Relaxed structures from a DFT study of Cl substituting for Mo at the (112)[1-10] symmetric tilt grain boundary in C11b MoSi2

They can include metastable forms and reference structures, such as a clean host or a free molecule. Learned potentials proposed many of the starting structures, and made any amorphous part.

A periodic cell (ClMo55Si112), relaxed in r2SCAN with the first 20 atoms held:
168
Lattice="9.056 0 0 4.528 9.0347 0 0 0 28.2001" pbc="T T T"
Mo 1.132 0.516 0
Mo 5.66 0.516 0
Mo 5.66 5.033 0
Mo 10.188 5.033 0
Si 3.396 4.014 1.13
Si 7.924 4.014 1.13
Si 7.924 8.532 1.13
Si 12.452 8.532 1.13
Si 5.66 2.734 1.343
Si 10.188 2.734 1.343
Si 5.66 7.251 1.343
Si 10.188 7.251 1.343
Si 5.66 2.734 26.857
Si 10.188 2.734 26.857
Si 5.66 7.251 26.857
Si 10.188 7.251 26.857
Si 3.396 4.014 27.07
Si 7.924 4.014 27.07
Si 7.924 8.532 27.07
Si 12.452 8.532 27.07
Mo 3.396 1.693 2.192
Mo 7.924 1.693 2.194
Mo 3.396 6.21 2.193
Mo 7.924 6.21 2.193
Si 1.132 0.557 2.735
Si 5.66 0.557 2.735
Si 5.66 5.075 2.735
Si 10.188 5.075 2.736
Si 3.396 3.956 3.547
Si 7.925 3.955 3.547
Si 7.924 8.472 3.545
Si 12.452 8.473 3.546
Mo 5.66 2.82 4.076
Mo 10.189 2.82 4.078
Mo 5.661 7.337 4.077
Mo 10.188 7.337 4.077
Si 3.396 1.7 4.725
Si 7.924 1.701 4.729
Si 3.396 6.218 4.728
Si 7.925 6.217 4.728
Si 1.131 0.551 5.395
Si 5.661 0.551 5.393
Si 5.66 5.068 5.392
Si 10.188 5.067 5.395
Mo 3.396 3.953 6.069
Mo 7.925 3.953 6.071
Mo 7.926 8.47 6.069
Mo 12.451 8.471 6.068
Si 5.66 2.833 6.68
Si 10.188 2.833 6.685
Si 10.189 7.349 6.68
Si 5.66 7.351 6.681
Si 3.395 1.681 7.358
Si 7.927 1.685 7.379
Si 3.396 6.204 7.369
Si 7.925 6.199 7.372
Mo 1.13 0.563 7.988
Mo 5.662 0.565 7.988
Mo 5.662 5.08 7.982
Mo 10.187 5.079 7.995
Si 3.4 3.972 8.675
Si 7.926 3.963 8.668
Si 7.922 8.484 8.657
Si 12.452 8.487 8.666
Si 5.664 2.813 9.308
Si 10.198 2.815 9.334
Si 5.658 7.331 9.323
Si 10.184 7.333 9.319
Mo 3.384 1.687 9.961
Mo 7.946 1.698 9.997
Mo 3.391 6.22 9.954
Mo 7.925 6.21 9.979
Si 1.122 0.557 10.525
Si 5.66 0.552 10.518
Si 5.673 5.072 10.521
Si 10.201 5.081 10.535
Si 7.913 3.967 11.345
Si 7.901 8.426 11.294
Si 12.438 8.456 11.345
Si 3.431 4.012 11.351
Mo 5.684 2.793 11.804
Mo 5.643 7.326 11.86
Mo 10.158 7.356 11.853
Mo 10.197 2.835 11.951
Si 3.515 1.63 12.499
Si 3.358 6.264 12.698
Si 7.836 6.286 12.742
Si 7.908 1.775 12.752
Si 1.087 0.447 12.959
Si 5.701 0.506 12.965
Si 5.54 4.969 12.988
Si 10.027 5.129 12.975
Cl 2.489 3.125 14.1
Mo 7.86 3.973 14.1
Mo 7.877 8.549 14.1
Mo 12.443 8.49 14.1
Si 1.087 0.447 15.242
Si 5.702 0.506 15.235
Si 5.538 4.969 15.213
Si 10.027 5.129 15.225
Si 7.908 1.775 15.448
Si 3.358 6.265 15.502
Si 7.835 6.286 15.458
Si 3.515 1.63 15.701
Mo 10.197 2.835 16.249
Mo 5.643 7.326 16.34
Mo 10.158 7.356 16.347
Mo 5.684 2.793 16.396
Si 3.43 4.012 16.849
Si 7.913 3.967 16.855
Si 7.901 8.426 16.907
Si 12.438 8.456 16.855
Si 1.122 0.557 17.675
Si 5.66 0.552 17.682
Si 5.673 5.072 17.679
Si 10.202 5.081 17.665
Mo 3.384 1.687 18.239
Mo 7.946 1.698 18.203
Mo 3.391 6.22 18.246
Mo 7.925 6.21 18.221
Si 5.664 2.813 18.892
Si 10.198 2.815 18.866
Si 5.658 7.331 18.878
Si 10.184 7.333 18.881
Si 3.4 3.972 19.525
Si 7.926 3.964 19.532
Si 7.922 8.484 19.543
Si 12.452 8.487 19.534
Mo 1.13 0.563 20.212
Mo 5.662 0.565 20.212
Mo 5.662 5.081 20.218
Mo 10.187 5.079 20.205
Si 3.395 1.681 20.842
Si 7.927 1.685 20.822
Si 3.396 6.205 20.831
Si 7.925 6.199 20.828
Si 5.66 2.833 21.52
Si 10.188 2.833 21.515
Si 10.189 7.349 21.52
Si 5.66 7.351 21.519
Mo 3.396 3.953 22.131
Mo 7.925 3.953 22.129
Mo 7.926 8.47 22.131
Mo 12.451 8.471 22.132
Si 1.131 0.551 22.805
Si 5.661 0.551 22.807
Si 5.66 5.068 22.808
Si 10.188 5.067 22.805
Si 3.396 1.7 23.475
Si 7.924 1.701 23.471
Si 3.396 6.219 23.472
Si 7.925 6.217 23.472
Mo 5.66 2.82 24.124
Mo 10.188 2.82 24.122
Mo 5.661 7.337 24.123
Mo 10.188 7.337 24.123
Si 3.396 3.957 24.653
Si 7.925 3.956 24.653
Si 7.924 8.472 24.655
Si 12.452 8.473 24.654
Si 1.132 0.558 25.464
Si 5.66 0.557 25.465
Si 5.66 5.075 25.465
Si 10.188 5.075 25.464
Mo 3.396 1.693 26.008
Mo 7.924 1.693 26.006
Mo 3.396 6.21 26.007
Mo 7.924 6.21 26.007

A periodic cell (ClMo55Si112), relaxed in r2SCAN with the first 20 atoms held:
168
Lattice="9.056 0 0 4.528 9.0347 0 0 0 28.2001" pbc="T T T"
Mo 1.132 0.516 0
Mo 5.66 0.516 0
Mo 5.66 5.033 0
Mo 10.188 5.033 0
Si 3.396 4.014 1.13
Si 7.924 4.014 1.13
Si 7.924 8.532 1.13
Si 12.452 8.532 1.13
Si 5.66 2.734 1.343
Si 10.188 2.734 1.343
Si 5.66 7.251 1.343
Si 10.188 7.251 1.343
Si 5.66 2.734 26.857
Si 10.188 2.734 26.857
Si 5.66 7.251 26.857
Si 10.188 7.251 26.857
Si 3.396 4.014 27.07
Si 7.924 4.014 27.07
Si 7.924 8.532 27.07
Si 12.452 8.532 27.07
Mo 3.396 1.692 2.2
Mo 7.924 1.692 2.2
Mo 3.396 6.208 2.199
Mo 7.924 6.208 2.199
Si 1.132 0.558 2.737
Si 5.66 0.557 2.74
Si 5.66 5.074 2.738
Si 10.188 5.075 2.741
Si 3.395 3.955 3.552
Si 7.924 3.955 3.552
Si 7.924 8.472 3.552
Si 12.451 8.472 3.552
Mo 5.66 2.82 4.089
Mo 10.188 2.82 4.09
Mo 5.66 7.338 4.084
Mo 10.188 7.337 4.088
Si 3.395 1.701 4.736
Si 7.923 1.701 4.736
Si 3.393 6.218 4.735
Si 7.926 6.218 4.735
Si 1.131 0.548 5.394
Si 5.659 0.55 5.405
Si 5.659 5.066 5.398
Si 10.187 5.065 5.405
Mo 3.394 3.955 6.083
Mo 7.924 3.955 6.083
Mo 7.93 8.47 6.084
Mo 12.444 8.47 6.084
Si 5.659 2.834 6.692
Si 10.187 2.837 6.713
Si 10.187 7.348 6.696
Si 5.659 7.351 6.68
Si 3.392 1.686 7.38
Si 7.926 1.686 7.38
Si 3.395 6.2 7.382
Si 7.923 6.2 7.382
Mo 1.131 0.559 7.982
Mo 5.659 0.573 8.026
Mo 5.659 5.085 7.995
Mo 10.187 5.072 8.029
Si 3.399 3.966 8.683
Si 7.919 3.965 8.683
Si 7.921 8.483 8.677
Si 12.453 8.483 8.677
Si 5.659 2.825 9.341
Si 5.659 7.322 9.298
Si 10.187 2.78 9.402
Si 10.187 7.34 9.354
Mo 3.386 1.704 10.002
Mo 7.932 1.705 10.003
Mo 3.388 6.211 10.002
Mo 7.929 6.211 10.002
Si 1.13 0.524 10.476
Si 5.659 5.052 10.525
Si 10.187 5.108 10.523
Si 5.659 0.563 10.552
Si 7.907 8.504 11.349
Si 12.466 8.504 11.348
Si 3.345 3.94 11.375
Si 7.971 3.94 11.375
Mo 5.658 7.296 11.818
Mo 5.659 2.833 11.875
Mo 10.186 7.341 11.894
Si 3.567 1.774 12.764
Si 7.751 1.773 12.764
Cl 1.13 2.11 12.789
Si 10.185 4.907 12.845
Si 3.376 6.294 12.751
Si 7.941 6.294 12.752
Si 5.658 5.034 12.94
Si 5.658 0.466 12.987
Si 1.131 0.031 13.257
Mo 3.496 4.041 14.1
Mo 7.821 4.041 14.1
Mo 7.964 8.515 14.101
Mo 12.408 8.515 14.101
Si 10.187 5.009 15.149
Si 5.658 5.022 15.23
Si 5.659 0.531 15.265
Si 1.129 0.562 15.395
Si 3.41 1.815 15.449
Si 7.907 1.815 15.449
Si 3.387 6.301 15.447
Si 7.931 6.301 15.446
Mo 5.659 2.832 16.326
Mo 10.186 2.85 16.329
Mo 10.187 7.346 16.287
Mo 5.659 7.355 16.316
Si 3.394 3.976 16.856
Si 7.923 3.976 16.856
Si 7.925 8.479 16.861
Si 12.447 8.479 16.861
Si 10.187 5.096 17.64
Si 1.131 0.561 17.738
Si 5.659 0.57 17.674
Si 5.659 5.093 17.663
Mo 3.394 1.705 18.199
Mo 7.923 1.705 18.199
Mo 3.394 6.226 18.195
Mo 7.923 6.226 18.195
Si 10.187 7.338 18.843
Si 5.659 2.826 18.862
Si 10.187 2.836 18.858
Si 5.659 7.331 18.865
Si 3.395 3.977 19.52
Si 7.923 3.977 19.52
Si 7.926 8.491 19.525
Si 12.448 8.491 19.525
Mo 1.131 0.571 20.211
Mo 5.659 0.571 20.194
Mo 5.659 5.088 20.195
Mo 10.187 5.088 20.189
Si 3.395 1.691 20.816
Si 7.923 1.691 20.816
Si 3.394 6.207 20.811
Si 7.924 6.207 20.811
Si 5.659 2.838 21.507
Si 10.187 2.841 21.508
Si 5.659 7.355 21.51
Si 10.187 7.355 21.504
Mo 3.395 3.959 22.117
Mo 7.923 3.959 22.117
Mo 7.924 8.476 22.118
Mo 12.45 8.476 22.118
Si 1.131 0.554 22.805
Si 5.659 0.554 22.797
Si 5.659 5.072 22.797
Si 10.187 5.073 22.793
Si 3.396 1.705 23.463
Si 7.923 1.705 23.463
Si 3.395 6.222 23.463
Si 7.924 6.222 23.463
Mo 5.66 2.823 24.113
Mo 10.187 2.824 24.114
Mo 5.66 7.34 24.114
Mo 10.187 7.34 24.113
Si 3.396 3.959 24.648
Si 7.923 3.959 24.648
Si 7.924 8.476 24.648
Si 12.451 8.476 24.648
Si 1.132 0.56 25.461
Si 5.66 0.56 25.459
Si 5.66 5.077 25.459
Si 10.188 5.077 25.458
Mo 3.396 1.694 26.001
Mo 7.924 1.694 26.001
Mo 3.396 6.211 26.001
Mo 7.924 6.211 26.001

A periodic cell (ClMo55Si112), relaxed in r2SCAN with the first 20 atoms held:
168
Lattice="9.056 0 0 4.528 9.0347 0 0 0 28.2001" pbc="T T T"
Mo 1.132 0.516 0
Mo 5.66 0.516 0
Mo 5.66 5.033 0
Mo 10.188 5.033 0
Si 3.396 4.014 1.13
Si 7.924 4.014 1.13
Si 7.924 8.532 1.13
Si 12.452 8.532 1.13
Si 5.66 2.734 1.343
Si 10.188 2.734 1.343
Si 5.66 7.251 1.343
Si 10.188 7.251 1.343
Si 5.66 2.734 26.857
Si 10.188 2.734 26.857
Si 5.66 7.251 26.857
Si 10.188 7.251 26.857
Si 3.396 4.014 27.07
Si 7.924 4.014 27.07
Si 7.924 8.532 27.07
Si 12.452 8.532 27.07
Mo 3.396 1.692 2.192
Mo 7.924 1.692 2.192
Mo 3.396 6.21 2.192
Mo 7.924 6.21 2.192
Si 1.132 0.557 2.734
Si 5.66 0.557 2.734
Si 5.66 5.074 2.733
Si 10.188 5.074 2.733
Si 3.396 3.956 3.544
Si 7.923 3.956 3.544
Si 7.923 8.473 3.544
Si 12.451 8.473 3.545
Mo 5.66 2.819 4.075
Mo 10.187 2.819 4.075
Mo 5.66 7.337 4.076
Mo 10.188 7.337 4.076
Si 3.396 1.699 4.726
Si 7.923 1.7 4.726
Si 3.395 6.218 4.725
Si 7.923 6.218 4.727
Si 1.132 0.549 5.391
Si 5.659 0.549 5.391
Si 5.66 5.069 5.39
Si 10.187 5.069 5.39
Mo 3.395 3.953 6.064
Mo 7.923 3.953 6.067
Mo 7.923 8.47 6.067
Mo 12.451 8.468 6.071
Si 5.659 2.83 6.675
Si 10.187 2.83 6.675
Si 5.659 7.349 6.682
Si 10.187 7.349 6.682
Si 3.395 1.68 7.371
Si 7.923 1.685 7.37
Si 3.395 6.197 7.361
Si 7.923 6.203 7.372
Mo 1.127 0.558 7.986
Mo 5.663 0.558 7.986
Mo 5.654 5.085 7.982
Mo 10.192 5.085 7.982
Si 3.395 3.962 8.646
Si 7.923 3.979 8.658
Si 7.923 8.476 8.659
Si 12.451 8.48 8.661
Si 5.662 2.813 9.306
Si 10.184 2.813 9.306
Si 5.665 7.335 9.334
Si 10.181 7.335 9.334
Mo 3.395 1.683 9.946
Mo 7.923 1.699 9.961
Mo 3.395 6.19 10.018
Mo 7.923 6.228 9.977
Si 1.14 0.567 10.528
Si 5.65 0.567 10.528
Si 5.659 5.075 10.514
Si 10.186 5.075 10.514
Si 3.395 3.859 11.222
Si 7.923 3.963 11.297
Si 12.451 8.562 11.311
Si 7.923 8.52 11.353
Mo 5.689 2.818 11.819
Mo 10.156 2.818 11.819
Mo 5.659 7.34 11.881
Mo 10.187 7.34 11.88
Si 3.395 6.509 12.596
Si 7.923 1.778 12.74
Si 7.923 6.353 12.747
Si 3.395 1.946 12.849
Si 5.859 5.012 12.941
Si 9.987 5.012 12.943
Si 1.179 0.544 12.966
Si 5.61 0.544 12.966
Mo 7.922 3.974 14.1
Cl 3.397 4.769 14.1
Mo 7.923 8.515 14.1
Mo 12.45 8.576 14.1
Si 1.179 0.545 15.234
Si 5.609 0.545 15.234
Si 5.859 5.012 15.258
Si 9.987 5.012 15.257
Si 3.394 1.947 15.351
Si 7.923 1.778 15.46
Si 7.923 6.353 15.454
Si 3.395 6.509 15.604
Mo 5.659 7.34 16.319
Mo 10.187 7.34 16.319
Mo 5.689 2.818 16.381
Mo 10.156 2.818 16.381
Si 7.923 8.52 16.848
Si 7.923 3.963 16.903
Si 12.451 8.562 16.889
Si 3.395 3.859 16.978
Si 1.14 0.567 17.672
Si 5.65 0.567 17.672
Si 5.659 5.075 17.686
Si 10.186 5.075 17.686
Mo 7.923 1.699 18.239
Mo 3.395 6.19 18.182
Mo 7.923 6.228 18.223
Mo 3.395 1.683 18.254
Si 5.662 2.813 18.894
Si 10.184 2.813 18.894
Si 5.665 7.335 18.866
Si 10.181 7.335 18.866
Si 7.923 3.979 19.542
Si 7.923 8.476 19.541
Si 12.451 8.48 19.539
Si 3.395 3.962 19.554
Mo 1.127 0.558 20.214
Mo 5.663 0.558 20.214
Mo 5.655 5.085 20.218
Mo 10.192 5.085 20.218
Si 3.395 1.68 20.829
Si 7.923 1.685 20.83
Si 3.395 6.197 20.839
Si 7.923 6.203 20.828
Si 5.659 2.83 21.525
Si 10.187 2.83 21.525
Si 5.66 7.349 21.518
Si 10.187 7.349 21.518
Mo 3.395 3.953 22.136
Mo 7.923 3.954 22.133
Mo 7.923 8.47 22.133
Mo 12.451 8.468 22.129
Si 1.132 0.549 22.809
Si 5.659 0.549 22.809
Si 5.66 5.069 22.81
Si 10.187 5.069 22.81
Si 3.396 1.699 23.474
Si 7.924 1.7 23.474
Si 3.396 6.218 23.475
Si 7.923 6.218 23.473
Mo 5.66 2.819 24.125
Mo 10.187 2.819 24.125
Mo 5.66 7.337 24.124
Mo 10.188 7.337 24.124
Si 3.396 3.955 24.656
Si 7.924 3.956 24.656
Si 7.924 8.473 24.656
Si 12.452 8.473 24.655
Si 1.132 0.557 25.466
Si 5.66 0.557 25.466
Si 5.66 5.074 25.467
Si 10.188 5.074 25.467
Mo 3.396 1.692 26.008
Mo 7.924 1.692 26.008
Mo 3.396 6.21 26.008
Mo 7.924 6.21 26.008

A slab (ClMo55Si112), relaxed in r2SCAN with the first 20 atoms held:
168
Lattice="9.056 0 0 4.528 9.0347 0 0 0 40.27" pbc="T T F"
Si 5.659 2.78 17.809
Si 10.187 2.78 17.809
Si 5.659 7.297 17.809
Si 10.187 7.297 17.809
Si 3.395 4.061 18.023
Si 7.923 4.061 18.023
Si 7.923 8.578 18.023
Si 12.451 8.578 18.023
Mo 1.131 0.563 19.155
Mo 5.659 0.563 19.155
Mo 5.659 5.081 19.155
Mo 10.187 5.081 19.155
Si 3.395 4.065 20.284
Si 7.923 4.065 20.284
Si 7.923 8.582 20.284
Si 12.451 8.582 20.284
Si 5.659 2.782 20.499
Si 10.187 2.782 20.499
Si 5.659 7.3 20.499
Si 10.187 7.3 20.499
Si 3.394 2.143 6.495
Si 7.922 2.143 6.495
Si 3.394 6.659 6.496
Si 7.922 6.659 6.496
Mo 5.659 2.809 7.291
Mo 10.187 2.809 7.291
Mo 5.659 7.327 7.291
Mo 10.187 7.327 7.291
Si 3.395 3.993 7.932
Si 7.923 3.993 7.932
Si 7.923 8.511 7.932
Si 12.451 8.511 7.932
Si 1.131 0.598 8.424
Si 5.659 0.598 8.424
Si 5.659 5.115 8.424
Si 10.187 5.115 8.424
Mo 3.395 1.732 9.19
Mo 7.923 1.732 9.19
Mo 3.395 6.249 9.191
Mo 7.923 6.249 9.191
Si 5.659 2.846 9.805
Si 10.187 2.846 9.805
Si 5.659 7.364 9.805
Si 10.187 7.364 9.805
Si 3.395 3.993 10.471
Si 7.923 3.993 10.471
Si 7.923 8.511 10.471
Si 12.451 8.511 10.471
Mo 1.131 0.601 11.131
Mo 5.659 0.601 11.131
Mo 5.659 5.119 11.131
Mo 10.187 5.119 11.131
Si 3.395 1.725 11.763
Si 7.923 1.725 11.763
Si 3.395 6.242 11.763
Si 7.923 6.242 11.763
Si 5.659 2.868 12.448
Si 10.187 2.868 12.448
Si 5.659 7.385 12.448
Si 10.187 7.385 12.448
Mo 3.395 3.997 13.073
Mo 7.923 3.997 13.073
Mo 7.923 8.514 13.073
Mo 12.451 8.514 13.073
Si 1.131 0.598 13.729
Si 5.659 0.598 13.729
Si 5.659 5.115 13.729
Si 10.187 5.115 13.729
Si 3.395 1.743 14.412
Si 7.923 1.743 14.412
Si 3.395 6.261 14.412
Si 7.923 6.261 14.412
Mo 5.659 2.867 15.064
Mo 10.187 2.867 15.064
Mo 5.659 7.384 15.064
Mo 10.187 7.384 15.064
Si 3.395 4.001 15.598
Si 7.923 4.001 15.598
Si 7.923 8.519 15.598
Si 12.451 8.519 15.598
Si 1.131 0.605 16.402
Si 5.659 0.605 16.402
Si 5.659 5.122 16.402
Si 10.187 5.122 16.402
Mo 3.395 1.738 16.955
Mo 7.923 1.738 16.955
Mo 3.395 6.256 16.955
Mo 7.923 6.256 16.955
Mo 3.395 1.742 21.355
Mo 7.923 1.741 21.355
Mo 3.395 6.259 21.356
Mo 7.923 6.259 21.354
Si 1.131 0.607 21.902
Si 5.659 0.607 21.903
Si 5.659 5.124 21.902
Si 10.187 5.124 21.903
Si 3.394 4.004 22.711
Si 7.922 4.003 22.709
Si 7.922 8.521 22.709
Si 12.45 8.52 22.71
Mo 5.658 2.869 23.244
Mo 10.186 2.868 23.245
Mo 5.659 7.386 23.245
Mo 10.186 7.385 23.245
Si 3.394 1.749 23.895
Si 7.921 1.748 23.896
Si 3.394 6.265 23.898
Si 7.923 6.264 23.895
Si 1.13 0.6 24.573
Si 5.658 0.6 24.573
Si 5.657 5.117 24.575
Si 10.186 5.118 24.576
Mo 3.394 4 25.242
Mo 7.922 4 25.237
Mo 7.922 8.517 25.237
Mo 12.449 8.517 25.238
Si 5.657 2.88 25.862
Si 10.186 2.881 25.861
Si 5.656 7.397 25.858
Si 10.188 7.397 25.861
Si 3.393 1.731 26.538
Si 7.921 1.731 26.539
Si 7.921 6.247 26.54
Si 3.394 6.242 26.551
Mo 1.121 0.61 27.172
Mo 5.663 0.611 27.175
Mo 5.659 5.128 27.175
Mo 10.186 5.128 27.18
Si 7.923 4.008 27.833
Si 7.922 8.528 27.835
Si 12.449 8.524 27.843
Si 3.393 4.014 27.869
Si 5.645 2.864 28.514
Si 10.195 2.859 28.498
Si 5.658 7.373 28.486
Si 10.187 7.368 28.499
Mo 3.384 1.728 29.123
Mo 7.929 1.746 29.142
Mo 7.928 6.254 29.131
Mo 3.386 6.25 29.16
Si 1.13 0.616 29.791
Si 5.655 0.603 29.775
Si 5.652 5.138 29.8
Si 10.189 5.126 29.817
Si 7.908 4.003 30.456
Si 7.92 8.493 30.453
Si 12.44 8.503 30.486
Si 3.409 3.985 30.582
Mo 5.643 2.856 31.043
Mo 5.641 7.398 31.043
Mo 10.205 2.87 31.127
Mo 10.199 7.383 31.091
Si 3.407 1.706 31.71
Si 7.887 1.751 31.712
Si 3.428 6.265 31.834
Si 7.863 6.272 31.815
Si 1.169 0.589 32.376
Si 5.613 0.618 32.354
Si 5.638 5.099 32.353
Si 10.105 5.199 32.428
Mo 7.851 3.921 32.967
Mo 7.915 8.448 32.959
Mo 12.461 8.573 33.02
Si 10.137 3.242 33.59
Si 5.654 7.601 33.702
Si 10.205 7.714 33.76
Si 7.759 1.736 34.104
Cl 2.315 2.738 35.168

A slab (ClMo55Si112), relaxed in r2SCAN with the first 20 atoms held:
168
Lattice="9.056 0 0 4.528 9.0347 0 0 0 40.27" pbc="T T F"
Si 5.659 2.78 17.809
Si 10.187 2.78 17.809
Si 5.659 7.297 17.809
Si 10.187 7.297 17.809
Si 3.395 4.061 18.023
Si 7.923 4.061 18.023
Si 7.923 8.578 18.023
Si 12.451 8.578 18.023
Mo 1.131 0.563 19.155
Mo 5.659 0.563 19.155
Mo 5.659 5.081 19.155
Mo 10.187 5.081 19.155
Si 3.395 4.065 20.284
Si 7.923 4.065 20.284
Si 7.923 8.582 20.284
Si 12.451 8.582 20.284
Si 5.659 2.782 20.499
Si 10.187 2.782 20.499
Si 5.659 7.3 20.499
Si 10.187 7.3 20.499
Si 3.394 2.139 6.498
Si 7.923 2.139 6.498
Si 3.395 6.656 6.498
Si 7.923 6.656 6.498
Mo 5.659 2.809 7.292
Mo 10.187 2.809 7.292
Mo 5.659 7.327 7.292
Mo 10.187 7.327 7.292
Si 3.395 3.994 7.931
Si 7.923 3.994 7.931
Si 7.923 8.511 7.931
Si 12.451 8.511 7.931
Si 1.131 0.598 8.425
Si 5.659 0.598 8.425
Si 5.659 5.115 8.425
Si 10.187 5.115 8.425
Mo 3.395 1.732 9.191
Mo 7.923 1.732 9.191
Mo 3.395 6.249 9.191
Mo 7.923 6.249 9.191
Si 5.659 2.846 9.805
Si 10.187 2.846 9.805
Si 5.659 7.364 9.805
Si 10.187 7.364 9.805
Si 3.395 3.994 10.47
Si 7.923 3.994 10.47
Si 7.923 8.511 10.47
Si 12.451 8.511 10.47
Mo 1.131 0.601 11.131
Mo 5.659 0.601 11.131
Mo 5.659 5.119 11.131
Mo 10.187 5.119 11.131
Si 3.395 1.725 11.763
Si 7.923 1.725 11.763
Si 3.395 6.242 11.763
Si 7.923 6.242 11.763
Si 5.659 2.868 12.448
Si 10.187 2.868 12.448
Si 5.659 7.385 12.448
Si 10.187 7.385 12.448
Mo 3.395 3.997 13.074
Mo 7.923 3.997 13.074
Mo 7.923 8.514 13.074
Mo 12.451 8.514 13.074
Si 1.131 0.598 13.729
Si 5.659 0.598 13.729
Si 5.659 5.115 13.729
Si 10.187 5.115 13.729
Si 3.395 1.743 14.412
Si 7.923 1.743 14.412
Si 3.395 6.261 14.412
Si 7.923 6.261 14.412
Mo 5.659 2.867 15.064
Mo 10.187 2.867 15.064
Mo 5.659 7.384 15.064
Mo 10.187 7.384 15.064
Si 3.395 4.001 15.598
Si 7.923 4.001 15.598
Si 7.923 8.519 15.598
Si 12.451 8.519 15.598
Si 1.131 0.605 16.402
Si 5.659 0.605 16.402
Si 5.659 5.122 16.402
Si 10.187 5.122 16.402
Mo 3.395 1.738 16.955
Mo 7.923 1.738 16.955
Mo 3.395 6.256 16.955
Mo 7.923 6.256 16.955
Mo 3.395 1.742 21.355
Mo 7.922 1.742 21.354
Mo 3.395 6.259 21.356
Mo 7.922 6.259 21.354
Si 1.13 0.606 21.902
Si 5.658 0.607 21.904
Si 5.658 5.124 21.904
Si 10.187 5.124 21.903
Si 3.394 4.004 22.712
Si 7.922 4.003 22.708
Si 7.922 8.522 22.709
Si 12.45 8.52 22.709
Mo 5.658 2.869 23.247
Mo 10.186 2.869 23.245
Mo 5.658 7.386 23.244
Mo 10.185 7.385 23.245
Si 3.394 1.749 23.896
Si 7.921 1.747 23.895
Si 3.394 6.265 23.899
Si 7.922 6.264 23.894
Si 1.129 0.601 24.572
Si 5.658 0.602 24.575
Si 5.657 5.116 24.577
Si 10.187 5.117 24.573
Mo 3.394 4.001 25.244
Mo 7.921 4 25.237
Mo 7.922 8.518 25.236
Mo 12.448 8.517 25.237
Si 5.656 2.879 25.868
Si 10.187 2.88 25.86
Si 5.655 7.396 25.856
Si 10.187 7.399 25.86
Si 3.394 1.732 26.542
Si 7.921 1.729 26.537
Si 7.921 6.246 26.532
Si 3.394 6.243 26.552
Mo 1.121 0.613 27.169
Mo 5.664 0.614 27.178
Mo 5.658 5.125 27.18
Mo 10.186 5.126 27.176
Si 7.92 4.004 27.83
Si 7.921 8.532 27.834
Si 12.448 8.524 27.838
Si 3.397 4.012 27.872
Si 5.65 2.863 28.545
Si 10.199 2.859 28.496
Si 5.655 7.368 28.471
Si 10.181 7.372 28.489
Mo 3.391 1.731 29.132
Mo 7.924 1.744 29.148
Mo 7.921 6.244 29.113
Mo 3.385 6.249 29.157
Si 1.134 0.612 29.791
Si 5.654 0.618 29.797
Si 5.649 5.137 29.831
Si 10.191 5.128 29.798
Si 7.909 3.994 30.442
Si 7.905 8.486 30.444
Si 12.43 8.49 30.47
Si 3.432 3.994 30.601
Mo 5.638 7.398 31.006
Mo 5.625 2.845 31.137
Mo 10.216 2.877 31.114
Mo 10.176 7.396 31.061
Si 3.339 1.697 31.728
Si 8.075 1.715 31.696
Si 7.862 6.251 31.764
Si 3.41 6.297 31.888
Si 1.136 0.517 32.417
Si 5.467 0.557 32.374
Si 10.159 5.21 32.364
Si 5.647 5.142 32.453
Mo 7.919 3.979 32.919
Mo 7.849 8.384 32.958
Mo 12.43 8.537 32.983
Si 10.129 3.274 33.608
Si 5.524 7.31 33.605
Si 6.888 1.896 33.7
Si 10.154 7.598 33.724
Cl 2.395 2.804 35.129
